Relaxed structures from a DFT study of Tl on Al's site at the inversion domain boundary of the type IDB* on (10-10) in AlN (P63mc)

They can include metastable forms and reference structures, such as a clean host or a free molecule. Learned potentials proposed many of the starting structures, and made any amorphous part.

A guest at one site (Al167N168Tl), relaxed in r2SCAN:
336
Lattice="9.3213 0 0 0 9.9579 0 0 0 37.7299" pbc="T T T"
N 0 3.053 0.842
N 3.106 3.053 0.842
N 6.214 3.054 0.824
Al 3.108 4.954 0.845
Al 6.214 4.954 0.838
Al 9.32 4.954 0.845
N 0 8.033 0.85
N 3.106 8.033 0.85
N 6.214 8.033 0.844
Al 6.214 9.93 0.848
Al 0.001 9.932 0.852
Al 3.106 9.932 0.852
N 4.661 0.562 1.747
N 7.767 0.562 1.747
Al 1.553 2.466 1.739
Al 4.669 2.462 1.72
Al 7.759 2.462 1.72
N 1.553 5.543 1.738
N 4.664 5.546 1.735
N 7.764 5.546 1.735
Al 1.553 7.444 1.745
Al 4.663 7.445 1.742
Al 7.765 7.445 1.742
N 1.553 0.567 1.753
N 1.553 3.052 3.54
N 4.68 3.054 3.498
N 7.748 3.054 3.498
Al 1.553 4.958 3.533
Al 4.666 4.954 3.527
Al 7.762 4.954 3.527
N 1.553 8.043 3.538
N 4.667 8.038 3.536
N 7.761 8.038 3.536
Al 4.663 9.936 3.546
Al 7.765 9.936 3.546
Al 1.553 9.939 3.552
N 6.214 0.568 4.447
Al 3.139 2.459 4.385
Al 6.214 2.467 4.426
Al 9.289 2.459 4.385
N 6.214 5.538 4.44
N 3.111 5.562 4.404
N 9.317 5.562 4.404
Al 3.111 7.446 4.417
Al 6.214 7.439 4.437
Al 9.317 7.446 4.417
N 0 0.561 4.46
N 3.107 0.561 4.46
N 3.327 3.155 6.099
N 9.101 3.155 6.099
N 6.214 3.053 6.231
Al 6.214 4.941 6.244
Al 3.147 5.017 6.208
Al 9.281 5.017 6.208
N 3.128 7.994 6.223
N 6.214 8.044 6.235
N 9.3 7.994 6.223
Al 6.214 9.927 6.247
Al 3.117 9.878 6.258
Al 9.311 9.878 6.258
N 4.658 0.541 7.125
N 7.77 0.541 7.125
Al 4.7 2.46 7.112
Al 7.728 2.46 7.112
Tl 1.553 2.584 7.125
N 1.553 5.521 7.097
N 4.681 5.547 7.121
N 7.747 5.547 7.121
Al 4.676 7.448 7.118
Al 7.752 7.448 7.118
Al 1.553 7.483 7.117
N 1.553 0.289 7.201
Al 4.655 0.626 9.011
Al 7.773 0.626 9.011
N 4.656 2.551 9.002
N 7.772 2.551 9.002
Al 1.553 5.617 8.996
Al 4.664 5.614 9
Al 7.764 5.614 9
N 1.553 7.526 9.007
N 4.665 7.534 9.003
N 7.763 7.534 9.003
Al 1.553 0.555 9.063
N 1.553 2.451 9.268
N 3.129 0.02 9.909
N 9.299 0.02 9.909
N 6.214 0.051 9.88
Al 3.136 3.128 9.935
Al 6.214 3.132 9.873
Al 9.292 3.128 9.935
N 3.108 5.019 9.873
N 6.214 5.022 9.876
N 9.32 5.019 9.873
Al 3.115 8.098 9.88
Al 6.214 8.118 9.872
Al 9.313 8.098 9.88
Al 3.115 0.638 11.695
Al 6.214 0.64 11.681
Al 9.313 0.638 11.695
N 3.127 2.536 11.721
N 6.214 2.54 11.676
N 9.301 2.536 11.721
Al 0 5.616 11.679
Al 3.107 5.616 11.679
Al 6.214 5.622 11.675
N 3.108 7.51 11.678
N 6.214 7.519 11.671
N 9.32 7.51 11.678
N 1.553 0.048 12.576
N 4.667 0.045 12.581
N 7.761 0.045 12.581
Al 1.553 3.121 12.584
Al 4.673 3.129 12.593
Al 7.755 3.129 12.593
N 1.553 5.023 12.569
N 4.664 5.03 12.571
N 7.764 5.03 12.571
Al 1.553 8.103 12.57
Al 4.662 8.104 12.571
Al 7.766 8.104 12.571
Al 1.553 0.639 14.37
Al 4.663 0.639 14.373
Al 7.764 0.639 14.373
N 1.553 2.538 14.377
N 4.667 2.539 14.381
N 7.761 2.539 14.381
Al 1.553 5.617 14.364
Al 4.661 5.62 14.366
Al 7.767 5.62 14.366
N 1.553 7.517 14.365
N 4.661 7.518 14.366
N 7.767 7.518 14.366
N -0.001 0.05 15.263
N 3.107 0.05 15.263
N 6.214 0.049 15.269
Al 3.108 3.129 15.267
Al 6.214 3.131 15.276
Al 9.32 3.129 15.267
N -0.001 5.029 15.26
N 3.107 5.029 15.26
N 6.214 5.031 15.263
Al 0 8.108 15.26
Al 3.107 8.108 15.26
Al 6.214 8.108 15.263
Al 0 0.642 17.056
Al 3.107 0.642 17.056
Al 6.214 0.642 17.059
N -0.001 2.541 17.059
N 3.107 2.541 17.059
N 6.214 2.541 17.064
Al 0 5.621 17.053
Al 3.107 5.621 17.053
Al 6.214 5.622 17.055
N 0 7.52 17.054
N 3.107 7.52 17.054
N 6.214 7.52 17.056
N 1.553 0.053 17.95
N 1.553 5.032 17.948
N 4.66 5.032 17.949
N 7.768 5.032 17.949
Al 1.553 8.111 17.948
Al 4.66 8.111 17.949
Al 7.768 8.111 17.949
N 4.66 0.053 17.951
N 7.768 0.053 17.951
Al 1.553 3.133 17.951
Al 4.66 3.133 17.954
Al 7.768 3.133 17.954
Al 1.553 0.645 19.742
Al 4.66 0.645 19.743
Al 7.768 0.645 19.743
N 1.553 2.544 19.743
N 4.66 2.544 19.745
N 7.768 2.544 19.745
Al 1.553 5.624 19.741
Al 4.66 5.624 19.741
Al 7.768 5.624 19.741
N 1.553 7.523 19.741
N 4.66 7.523 19.742
N 7.768 7.523 19.742
N 0 0.056 20.637
N 3.106 0.056 20.637
N 6.214 0.056 20.636
Al 0 3.136 20.637
Al 3.106 3.136 20.637
Al 6.214 3.136 20.637
N 0 5.035 20.636
N 3.107 5.035 20.636
N 6.214 5.035 20.636
Al 0 8.114 20.635
Al 3.107 8.114 20.635
Al 6.214 8.114 20.635
Al 0 0.646 22.43
Al 3.107 0.646 22.43
Al 6.214 0.646 22.43
N 0 2.547 22.429
N 3.107 2.547 22.429
N 6.214 2.547 22.429
Al 0 5.625 22.429
Al 3.107 5.625 22.429
Al 6.214 5.625 22.429
N 0 7.526 22.428
N 3.107 7.526 22.428
N 6.214 7.526 22.428
N 1.553 0.059 23.323
N 4.66 0.059 23.322
N 7.767 0.059 23.322
Al 1.553 3.141 23.318
Al 4.66 3.141 23.317
Al 7.768 3.141 23.317
N 1.553 5.038 23.322
N 4.66 5.038 23.322
N 7.767 5.038 23.322
Al 1.553 8.12 23.317
Al 4.66 8.12 23.317
Al 7.767 8.12 23.317
Al 1.553 0.653 25.121
Al 4.66 0.653 25.121
Al 7.767 0.653 25.121
N 1.553 2.543 25.112
N 4.66 2.543 25.112
N 7.767 2.543 25.112
Al 1.553 5.632 25.12
Al 4.66 5.632 25.12
Al 7.767 5.632 25.12
N 1.553 7.522 25.112
N 4.66 7.522 25.112
N 7.767 7.522 25.112
N 0 0.07 25.982
N 3.107 0.07 25.982
N 6.214 0.07 25.982
Al 0 3.13 25.977
Al 3.107 3.13 25.977
Al 6.214 3.13 25.977
N 0 5.049 25.982
N 3.107 5.049 25.982
N 6.214 5.049 25.982
Al 0 8.108 25.978
Al 3.107 8.108 25.978
Al 6.214 8.108 25.978
N 0 3.033 27.856
N 3.107 3.033 27.856
N 6.214 3.033 27.856
Al 0 4.953 27.86
Al 3.107 4.953 27.86
Al 6.214 4.953 27.86
N 0 8.012 27.856
N 3.107 8.012 27.856
N 6.214 8.012 27.856
Al 0 9.932 27.861
Al 3.107 9.932 27.861
Al 6.214 9.932 27.861
N 1.553 0.561 28.727
N 4.66 0.561 28.727
N 7.767 0.561 28.727
Al 1.553 2.45 28.717
Al 4.66 2.45 28.717
Al 7.767 2.45 28.717
N 1.553 5.54 28.726
N 4.66 5.54 28.726
N 7.767 5.54 28.726
Al 1.553 7.429 28.718
Al 4.66 7.429 28.718
Al 7.767 7.429 28.718
N 1.553 3.045 30.515
N 4.66 3.045 30.516
N 7.768 3.045 30.516
Al 1.553 4.942 30.52
Al 4.66 4.942 30.521
Al 7.768 4.942 30.521
N 1.553 8.024 30.516
N 4.66 8.024 30.517
N 7.767 8.024 30.517
Al 1.553 9.92 30.521
Al 4.66 9.92 30.522
Al 7.767 9.92 30.522
N 0 0.556 31.41
N 3.107 0.556 31.41
N 6.214 0.556 31.41
Al 0 2.457 31.408
Al 3.107 2.457 31.408
Al 6.214 2.457 31.408
N 0 5.536 31.409
N 3.107 5.536 31.409
N 6.214 5.536 31.409
Al 0 7.436 31.409
Al 3.107 7.436 31.409
Al 6.214 7.436 31.409
N 0 3.048 33.2
N 3.106 3.048 33.2
N 6.214 3.048 33.201
Al 0 4.947 33.202
Al 3.106 4.947 33.202
Al 6.214 4.947 33.202
N 0 8.027 33.203
N 3.106 8.027 33.203
N 6.214 8.027 33.203
Al 0 9.926 33.204
Al 3.106 9.926 33.204
Al 6.214 9.926 33.204
N 1.553 0.559 34.098
N 4.66 0.559 34.097
N 7.768 0.559 34.097
Al 1.553 2.459 34.095
Al 4.659 2.458 34.093
Al 7.769 2.458 34.093
N 1.553 5.538 34.096
N 4.66 5.539 34.094
N 7.768 5.539 34.094
Al 1.553 7.438 34.098
Al 4.66 7.438 34.097
Al 7.768 7.438 34.097
N 1.553 3.051 35.887
N 4.658 3.05 35.884
N 7.77 3.05 35.884
Al 1.553 4.95 35.888
Al 4.66 4.95 35.886
Al 7.768 4.95 35.886
N 1.553 8.03 35.891
N 4.659 8.03 35.889
N 7.769 8.03 35.889
Al 1.553 9.929 35.891
Al 4.659 9.928 35.89
Al 7.768 9.928 35.89
N 0 0.562 36.788
N 3.106 0.562 36.788
N 6.214 0.561 36.784
Al 0.001 2.462 36.781
Al 3.106 2.462 36.781
Al 6.214 2.46 36.771
N -0.001 5.541 36.782
N 3.107 5.541 36.782
N 6.214 5.542 36.777
Al 0 7.441 36.786
Al 3.107 7.441 36.786
Al 6.214 7.441 36.782

A guest at one site (Al167N168Tl), relaxed in r2SCAN:
336
Lattice="9.3213 0 0 0 9.9579 0 0 0 37.7299" pbc="T T T"
N 3.111 3.036 0.843
N 6.21 3.036 0.843
Al 3.109 4.934 0.847
Al 6.211 4.934 0.847
N 0 8.014 0.847
N 3.111 8.011 0.845
N 6.209 8.011 0.845
Al 0 9.916 0.836
Al 3.118 9.911 0.828
Al 6.203 9.911 0.828
N 0 3.032 0.85
Al 0 4.933 0.85
N 1.572 0.543 1.704
N 4.66 0.543 1.742
N 7.749 0.543 1.704
Al 1.56 2.441 1.737
Al 4.66 2.445 1.744
Al 7.761 2.441 1.737
N 1.556 5.525 1.742
N 7.765 5.525 1.742
Al 1.555 7.422 1.737
Al 4.66 7.421 1.747
Al 7.765 7.422 1.737
N 4.66 5.522 1.751
N 1.575 3.042 3.529
N 4.66 3.029 3.541
N 7.745 3.042 3.529
Al 1.569 4.926 3.533
Al 4.66 4.932 3.547
Al 7.752 4.926 3.533
N 1.549 8.006 3.538
N 4.66 8.014 3.543
N 7.771 8.006 3.538
Al 1.573 9.912 3.489
Al 4.66 9.914 3.538
Al 7.747 9.912 3.489
N 0 0.628 4.199
N 3.103 0.534 4.442
N 6.217 0.534 4.442
Al 3.109 2.438 4.439
Al 6.212 2.438 4.439
Al 0 2.49 4.403
N 0 5.465 4.421
N 3.109 5.527 4.447
N 6.212 5.527 4.447
Al 0 7.35 4.397
Al 3.105 7.421 4.435
Al 6.215 7.421 4.435
N 0 3.019 6.241
N 3.128 3.051 6.229
N 6.193 3.051 6.229
Al 3.126 4.924 6.247
Al 6.195 4.924 6.247
N 0 7.718 6.23
N 3.099 8.01 6.238
N 6.221 8.01 6.238
Al 0 4.926 6.252
Tl 0 9.89 6.257
Al 3.143 9.904 6.251
Al 6.178 9.904 6.251
N 4.66 0.527 7.129
Al 4.66 2.445 7.114
Al 1.585 2.518 7.146
Al 7.736 2.518 7.146
N 1.573 5.441 7.149
N 7.747 5.441 7.149
N 4.66 5.528 7.128
Al 1.583 7.347 7.121
Al 7.737 7.347 7.121
Al 4.66 7.441 7.116
N 1.758 0.631 7.233
N 7.562 0.631 7.233
Al 4.66 0.635 9.013
N 1.552 2.61 9.038
N 4.66 2.559 9
N 7.769 2.61 9.038
Al 1.559 5.594 9.029
Al 4.66 5.632 9.012
Al 7.762 5.594 9.029
N 1.558 7.524 8.993
N 7.763 7.524 8.993
N 4.66 7.554 8.997
Al 1.582 0.69 9.068
Al 7.738 0.69 9.068
N 0 0.07 9.875
N 3.119 0.061 9.916
N 6.202 0.061 9.916
Al 0 3.168 9.901
Al 3.12 3.157 9.887
Al 6.2 3.157 9.887
N 0 5.05 9.902
N 3.12 5.044 9.896
N 6.2 5.044 9.896
Al 0 8.125 9.851
Al 3.104 8.128 9.869
Al 6.217 8.128 9.869
Al 0 0.659 11.686
Al 3.115 0.662 11.7
Al 6.205 0.662 11.7
N 0 2.556 11.689
N 3.111 2.56 11.686
N 6.209 2.56 11.686
Al 3.11 5.644 11.687
Al 6.211 5.644 11.687
Al 0 5.651 11.688
N 0 7.548 11.665
N 3.107 7.539 11.673
N 6.213 7.539 11.673
N 1.553 0.071 12.576
N 4.66 0.067 12.592
N 7.767 0.071 12.576
Al 1.555 3.149 12.576
Al 7.766 3.149 12.576
Al 4.66 3.15 12.582
N 1.553 5.051 12.574
N 4.66 5.05 12.581
N 7.767 5.051 12.574
Al 1.553 8.129 12.567
Al 4.66 8.126 12.571
Al 7.767 8.129 12.567
Al 1.553 0.66 14.37
Al 4.66 0.66 14.378
Al 7.768 0.66 14.37
N 1.554 2.559 14.37
N 4.66 2.559 14.374
N 7.767 2.559 14.37
Al 1.554 5.639 14.368
Al 4.66 5.639 14.372
Al 7.767 5.639 14.368
N 1.553 7.538 14.362
N 4.66 7.537 14.367
N 7.768 7.538 14.362
N 0 0.069 15.263
N 3.105 0.069 15.266
N 6.216 0.069 15.266
Al 0 3.149 15.263
Al 3.106 3.149 15.265
Al 6.214 3.149 15.265
N 0 5.048 15.261
N 3.106 5.048 15.263
N 6.215 5.048 15.263
Al 0 8.127 15.259
Al 3.106 8.127 15.26
Al 6.215 8.127 15.26
Al 0 0.658 17.055
Al 3.106 0.658 17.057
Al 6.215 0.658 17.057
N 0 2.558 17.055
N 3.106 2.557 17.057
N 6.214 2.557 17.057
Al 0 5.637 17.054
Al 3.106 5.637 17.055
Al 6.214 5.637 17.055
N 0 7.537 17.052
N 3.106 7.536 17.053
N 6.214 7.536 17.053
N 1.552 0.067 17.95
N 4.66 0.067 17.949
N 7.768 0.067 17.95
Al 1.553 3.147 17.95
Al 7.768 3.147 17.95
N 1.553 5.047 17.949
N 4.66 5.047 17.948
N 7.768 5.047 17.949
Al 1.553 8.126 17.948
Al 4.66 8.126 17.948
Al 7.768 8.126 17.948
Al 4.66 3.147 17.95
Al 1.553 0.656 19.742
Al 4.66 0.656 19.741
Al 7.768 0.656 19.742
N 1.553 2.556 19.741
N 4.66 2.556 19.742
N 7.768 2.556 19.741
Al 1.553 5.635 19.741
Al 4.66 5.635 19.741
Al 7.768 5.635 19.741
N 1.553 7.535 19.74
N 4.66 7.535 19.74
N 7.768 7.535 19.74
N 0 0.066 20.635
N 3.107 0.066 20.635
N 6.214 0.066 20.635
Al 0 3.146 20.635
Al 3.107 3.146 20.635
Al 6.214 3.146 20.635
N 0 5.045 20.635
N 3.107 5.045 20.634
N 6.214 5.045 20.634
Al 0 8.125 20.634
Al 3.107 8.125 20.634
Al 6.214 8.125 20.634
Al 0 0.654 22.429
Al 3.107 0.654 22.428
Al 6.214 0.654 22.428
N 0 2.554 22.427
N 3.107 2.554 22.427
N 6.214 2.554 22.427
Al 0 5.633 22.428
Al 3.107 5.633 22.428
Al 6.214 5.633 22.428
N 0 7.533 22.427
N 3.107 7.533 22.426
N 6.214 7.533 22.426
N 1.553 0.064 23.321
N 4.66 0.064 23.321
N 7.767 0.064 23.321
Al 1.553 3.147 23.316
Al 4.66 3.147 23.316
Al 7.767 3.147 23.316
N 1.553 5.043 23.321
N 4.66 5.043 23.321
N 7.767 5.043 23.321
Al 1.553 8.126 23.316
Al 4.66 8.126 23.315
Al 7.767 8.126 23.316
Al 1.553 0.656 25.12
Al 4.66 0.656 25.12
Al 7.767 0.656 25.12
N 1.553 2.545 25.11
N 4.66 2.545 25.11
N 7.767 2.545 25.11
Al 1.553 5.635 25.12
Al 4.66 5.635 25.12
Al 7.767 5.635 25.12
N 1.553 7.524 25.109
N 4.66 7.524 25.109
N 7.767 7.524 25.109
N 0 0.072 25.981
N 3.107 0.072 25.981
N 6.214 0.072 25.981
Al 0 3.131 25.976
Al 3.107 3.131 25.976
Al 6.214 3.131 25.976
N 0 5.051 25.981
N 3.107 5.051 25.981
N 6.214 5.051 25.981
Al 0 8.11 25.975
Al 3.107 8.11 25.976
Al 6.214 8.11 25.976
N 0 3.031 27.854
N 3.107 3.031 27.854
N 6.214 3.031 27.854
Al 0 4.951 27.86
Al 3.107 4.951 27.86
Al 6.214 4.951 27.86
N 0 8.01 27.854
N 3.107 8.01 27.854
N 6.214 8.01 27.854
Al 0 9.93 27.859
Al 3.107 9.93 27.859
Al 6.214 9.93 27.859
N 1.553 0.558 28.725
N 4.66 0.558 28.725
N 7.768 0.558 28.725
Al 1.553 2.447 28.716
Al 4.66 2.447 28.716
Al 7.768 2.447 28.716
N 1.553 5.537 28.726
N 4.66 5.537 28.726
N 7.767 5.537 28.726
Al 1.553 7.426 28.716
Al 4.66 7.426 28.716
Al 7.767 7.426 28.716
N 1.553 3.039 30.515
N 4.66 3.039 30.515
N 7.768 3.039 30.515
Al 1.553 4.935 30.52
Al 4.66 4.935 30.52
Al 7.768 4.935 30.52
N 1.553 8.018 30.515
N 4.66 8.018 30.515
N 7.768 8.018 30.515
Al 1.553 9.914 30.519
Al 4.66 9.914 30.519
Al 7.768 9.914 30.519
N 0 0.549 31.408
N 3.106 0.549 31.406
N 6.214 0.549 31.406
Al 0 2.45 31.408
Al 3.106 2.45 31.407
Al 6.214 2.45 31.407
N 0 5.528 31.41
N 3.107 5.528 31.409
N 6.214 5.528 31.409
Al 0 7.428 31.408
Al 3.106 7.428 31.407
Al 6.214 7.428 31.407
N 0 3.037 33.202
N 3.106 3.038 33.2
N 6.215 3.038 33.201
Al 0 4.936 33.203
Al 3.106 4.936 33.202
Al 6.214 4.936 33.202
N 0 8.016 33.202
N 3.106 8.016 33.201
N 6.214 8.016 33.201
Al 0 9.915 33.2
Al 3.106 9.915 33.198
Al 6.215 9.915 33.198
N 1.553 0.547 34.092
N 4.66 0.548 34.087
N 7.767 0.547 34.092
Al 1.553 2.447 34.096
Al 4.66 2.447 34.093
Al 7.767 2.447 34.096
N 1.553 5.526 34.097
N 4.66 5.526 34.095
N 7.767 5.526 34.097
Al 1.553 7.426 34.096
Al 4.66 7.425 34.093
Al 7.767 7.426 34.096
N 1.553 3.036 35.889
N 4.66 3.037 35.884
N 7.767 3.036 35.889
Al 1.553 4.935 35.89
Al 4.66 4.935 35.887
Al 7.767 4.935 35.89
N 1.554 8.014 35.889
N 4.66 8.014 35.885
N 7.767 8.014 35.889
Al 1.554 9.914 35.884
Al 4.66 9.913 35.875
Al 7.767 9.914 35.884
N 0 0.546 36.775
N 3.112 0.546 36.77
N 6.208 0.546 36.77
Al 0 2.445 36.784
Al 3.109 2.446 36.78
Al 6.212 2.446 36.78
N 0 5.524 36.786
N 3.108 5.524 36.784
N 6.213 5.524 36.784
Al 0 7.424 36.783
Al 3.108 7.423 36.781
Al 6.212 7.423 36.781

A guest at one site (Al167N168Tl), relaxed in r2SCAN:
336
Lattice="9.3213 0 0 0 9.9579 0 0 0 37.7299" pbc="T T T"
N 3.125 3.045 0.812
N 6.195 3.045 0.812
Al -0.001 4.943 0.848
Al 3.11 4.943 0.842
Al 6.209 4.943 0.842
N 3.112 8.027 0.847
N 6.208 8.027 0.847
Al 3.111 9.925 0.849
Al 6.209 9.925 0.849
N -0.001 3.038 0.85
N -0.001 8.03 0.851
Al -0.001 9.927 0.857
Al 1.584 2.455 1.706
Al 4.66 2.461 1.742
Al 7.736 2.455 1.706
N 1.555 5.545 1.726
N 7.765 5.545 1.726
Al 1.557 7.429 1.732
Al 7.763 7.429 1.732
N 1.557 0.551 1.76
N 4.66 0.559 1.754
N 7.763 0.551 1.76
N 4.66 5.531 1.754
Al 4.66 7.434 1.753
N 1.752 3.135 3.426
N 7.568 3.135 3.426
N 4.66 3.043 3.543
Al 1.583 5 3.534
Al 7.737 5 3.534
N 1.574 7.968 3.538
N 4.66 8.032 3.548
N 7.746 7.968 3.538
Al 1.581 9.854 3.538
Al 7.739 9.854 3.538
Al 4.66 4.941 3.554
Al 4.66 9.928 3.55
Al 3.14 2.451 4.442
Al 6.18 2.451 4.442
N -0.001 0.257 4.461
N 3.1 0.55 4.452
N 6.22 0.55 4.452
Tl 0 2.435 4.463
N -0.001 5.517 4.457
N 3.125 5.547 4.465
N 6.195 5.547 4.465
Al -0.001 7.437 4.451
Al 3.123 7.428 4.455
Al 6.197 7.428 4.455
N 3.102 3.046 6.249
N 6.218 3.046 6.249
Al 3.109 4.942 6.258
Al 6.211 4.942 6.258
Al -0.001 4.996 6.301
N -0.001 7.976 6.278
N 3.11 8.038 6.251
N 6.21 8.038 6.251
Al -0.001 9.853 6.302
Al 3.104 9.925 6.261
Al 6.216 9.925 6.261
N -0.001 3.146 6.515
N 1.548 0.542 7.136
N 7.772 0.542 7.136
N 4.66 0.551 7.126
Al 4.66 2.469 7.126
N 1.577 5.54 7.139
N 4.66 5.519 7.13
N 7.743 5.54 7.139
Al 1.57 7.44 7.136
Al 4.66 7.442 7.124
Al 7.75 7.44 7.136
Al 1.576 2.468 7.183
Al 7.744 2.468 7.183
Al 1.556 0.627 9.026
Al 4.66 0.639 9.011
Al 7.764 0.627 9.026
N 4.66 2.561 9.009
Al 1.558 5.621 9.018
Al 4.66 5.615 9.011
Al 7.762 5.621 9.018
N 1.556 7.543 9.016
N 4.66 7.536 9.005
N 7.764 7.543 9.016
N 1.57 2.541 9.05
N 7.75 2.541 9.051
N -0.001 0.047 9.888
N 3.113 0.048 9.886
N 6.207 0.048 9.886
Al -0.001 3.137 9.878
Al 3.115 3.141 9.891
Al 6.205 3.141 9.891
N -0.001 5.029 9.877
N 3.109 5.031 9.887
N 6.21 5.031 9.887
Al -0.001 8.118 9.878
Al 3.111 8.119 9.877
Al 6.209 8.119 9.877
Al -0.001 0.653 11.682
Al 3.109 0.651 11.682
Al 6.211 0.651 11.682
N -0.001 2.549 11.68
N 3.112 2.547 11.686
N 6.208 2.547 11.686
Al -0.001 5.627 11.677
Al 3.108 5.631 11.682
Al 6.212 5.631 11.682
N -0.001 7.524 11.675
N 3.108 7.527 11.676
N 6.212 7.527 11.676
N 1.553 0.058 12.569
N 4.66 0.057 12.573
N 7.766 0.058 12.569
Al 1.553 3.136 12.571
Al 4.66 3.138 12.58
Al 7.766 3.136 12.571
N 1.553 5.037 12.569
N 4.66 5.038 12.573
N 7.767 5.037 12.569
Al 1.553 8.115 12.568
Al 4.66 8.115 12.571
Al 7.767 8.115 12.568
Al 1.553 0.649 14.363
Al 4.66 0.649 14.366
Al 7.767 0.649 14.363
N 1.553 2.548 14.365
N 4.66 2.548 14.37
N 7.767 2.548 14.365
Al 1.552 5.628 14.362
Al 4.66 5.629 14.365
Al 7.767 5.628 14.362
N 1.553 7.527 14.362
N 4.66 7.527 14.365
N 7.767 7.527 14.362
N -0.001 0.059 15.257
N 3.106 0.059 15.258
N 6.214 0.059 15.258
Al 3.105 3.138 15.26
Al 6.214 3.138 15.26
Al 9.32 3.138 15.258
N -0.001 5.038 15.257
N 3.105 5.038 15.258
N 6.214 5.038 15.258
Al 3.106 8.117 15.258
Al 6.214 8.117 15.258
Al 9.32 8.117 15.256
Al 9.32 0.649 17.049
Al 3.106 5.629 17.05
Al 6.214 5.629 17.05
Al 9.32 5.628 17.049
N 9.32 7.528 17.049
Al 3.106 0.649 17.05
Al 6.214 0.649 17.05
N 3.106 2.549 17.052
N 6.214 2.549 17.052
N 9.32 2.549 17.051
N 3.106 7.528 17.05
N 6.213 7.528 17.05
N 1.552 0.06 17.944
N 4.66 0.06 17.944
N 7.767 0.06 17.944
Al 1.552 3.139 17.945
Al 4.66 3.139 17.945
Al 7.767 3.139 17.945
N 1.552 5.039 17.944
N 4.66 5.039 17.944
N 7.767 5.039 17.944
Al 1.552 8.118 17.944
Al 4.66 8.118 17.944
Al 7.767 8.118 17.944
Al 1.552 0.65 19.737
Al 4.66 0.65 19.737
Al 7.767 0.65 19.737
N 1.552 2.55 19.737
N 4.66 2.55 19.737
N 7.767 2.55 19.737
Al 1.552 5.629 19.736
Al 4.66 5.629 19.736
Al 7.767 5.629 19.736
N 1.552 7.529 19.737
N 4.66 7.529 19.737
N 7.767 7.529 19.737
N 3.106 0.061 20.631
N 6.213 0.061 20.631
N 9.32 0.06 20.631
Al 3.106 3.14 20.63
Al 6.213 3.14 20.63
Al 9.32 3.14 20.631
N 3.106 5.04 20.631
N 6.213 5.04 20.631
N 9.32 5.04 20.631
Al 3.106 8.119 20.63
Al 6.213 8.119 20.63
Al 9.32 8.119 20.63
Al 3.106 0.65 22.424
Al 6.213 0.65 22.424
Al 9.32 0.65 22.424
N 3.106 2.55 22.423
N 6.213 2.55 22.423
N 9.32 2.55 22.423
Al 3.106 5.629 22.424
Al 6.213 5.629 22.424
Al 9.32 5.629 22.424
N 3.106 7.529 22.423
N 6.213 7.529 22.423
N 9.32 7.529 22.423
N 1.553 0.061 23.317
N 4.66 0.061 23.317
N 7.767 0.061 23.317
Al 1.553 3.144 23.312
Al 4.66 3.144 23.312
Al 7.767 3.144 23.312
N 1.553 5.04 23.317
N 4.66 5.04 23.317
N 7.767 5.04 23.317
Al 1.553 8.123 23.312
Al 4.66 8.123 23.312
Al 7.767 8.123 23.312
Al 1.553 0.655 25.116
Al 4.66 0.655 25.116
Al 7.767 0.655 25.116
N 1.553 2.544 25.107
N 4.66 2.544 25.107
N 7.767 2.544 25.107
Al 1.553 5.634 25.116
Al 4.66 5.634 25.116
Al 7.767 5.634 25.116
N 1.553 7.523 25.107
N 4.66 7.523 25.107
N 7.767 7.523 25.107
N 3.106 0.071 25.978
N 6.213 0.071 25.978
N 9.32 0.071 25.978
Al 3.106 3.131 25.972
Al 6.213 3.131 25.972
Al 9.32 3.131 25.972
N 3.106 5.05 25.978
N 6.213 5.05 25.978
N 9.32 5.051 25.977
Al 3.106 8.109 25.973
Al 6.213 8.109 25.973
Al 9.32 8.109 25.973
N 3.106 3.033 27.851
N 6.213 3.033 27.851
N 9.32 3.033 27.851
Al 3.106 4.953 27.856
Al 6.213 4.953 27.856
Al 9.32 4.953 27.856
N 3.106 8.012 27.852
N 6.213 8.012 27.852
N 9.32 8.012 27.852
Al 3.106 9.931 27.857
Al 6.213 9.931 27.857
Al 9.32 9.931 27.857
N 1.552 0.56 28.723
N 4.66 0.56 28.723
N 7.767 0.56 28.723
Al 1.552 2.449 28.712
Al 4.66 2.449 28.712
Al 7.767 2.449 28.712
N 1.552 5.539 28.722
N 4.66 5.539 28.723
N 7.767 5.539 28.722
Al 1.552 7.428 28.714
Al 4.66 7.428 28.714
Al 7.767 7.428 28.714
N 1.552 3.043 30.51
N 4.66 3.042 30.511
N 7.768 3.043 30.51
Al 1.552 4.939 30.517
Al 4.66 4.939 30.517
Al 7.767 4.939 30.517
N 1.552 8.021 30.513
N 4.66 8.021 30.513
N 7.767 8.021 30.513
Al 1.552 9.918 30.518
Al 4.66 9.918 30.518
Al 7.767 9.918 30.518
N 3.106 0.553 31.407
N 6.214 0.553 31.407
N 9.32 0.553 31.408
Al 3.105 2.454 31.402
Al 6.214 2.454 31.402
Al 9.32 2.454 31.404
N 3.106 5.533 31.406
N 6.214 5.533 31.406
N 9.32 5.533 31.407
Al 3.106 7.433 31.406
Al 6.214 7.433 31.406
Al 9.32 7.433 31.407
N -0.001 3.044 33.197
N 3.104 3.044 33.194
N 6.216 3.044 33.194
Al -0.001 4.943 33.2
Al 3.106 4.943 33.198
Al 6.214 4.943 33.198
N -0.001 8.022 33.201
N 3.105 8.023 33.2
N 6.214 8.023 33.2
Al -0.001 9.921 33.201
Al 3.105 9.921 33.2
Al 6.214 9.921 33.2
N 1.552 0.554 34.097
N 4.66 0.554 34.092
N 7.767 0.554 34.097
Al 1.552 2.454 34.091
Al 4.66 2.453 34.082
Al 7.768 2.454 34.091
N 1.553 5.534 34.095
N 4.66 5.535 34.09
N 7.767 5.534 34.095
Al 1.553 7.433 34.097
Al 4.66 7.433 34.093
Al 7.767 7.433 34.097
N 1.552 3.044 35.883
N 4.66 3.046 35.866
N 7.768 3.044 35.883
Al 1.554 4.945 35.888
Al 4.66 4.945 35.882
Al 7.766 4.945 35.888
N 1.552 8.023 35.89
N 4.66 8.024 35.885
N 7.767 8.023 35.89
Al 1.552 9.922 35.891
Al 4.66 9.921 35.885
Al 7.768 9.922 35.891
N -0.001 0.556 36.791
N 3.107 0.554 36.783
N 6.212 0.554 36.783
Al -0.001 2.456 36.78
Al 3.114 2.454 36.763
Al 6.206 2.454 36.763
N -0.001 5.533 36.783
N 3.109 5.537 36.78
N 6.211 5.537 36.78
Al -0.001 7.434 36.787
Al 3.109 7.435 36.784
Al 6.211 7.435 36.784
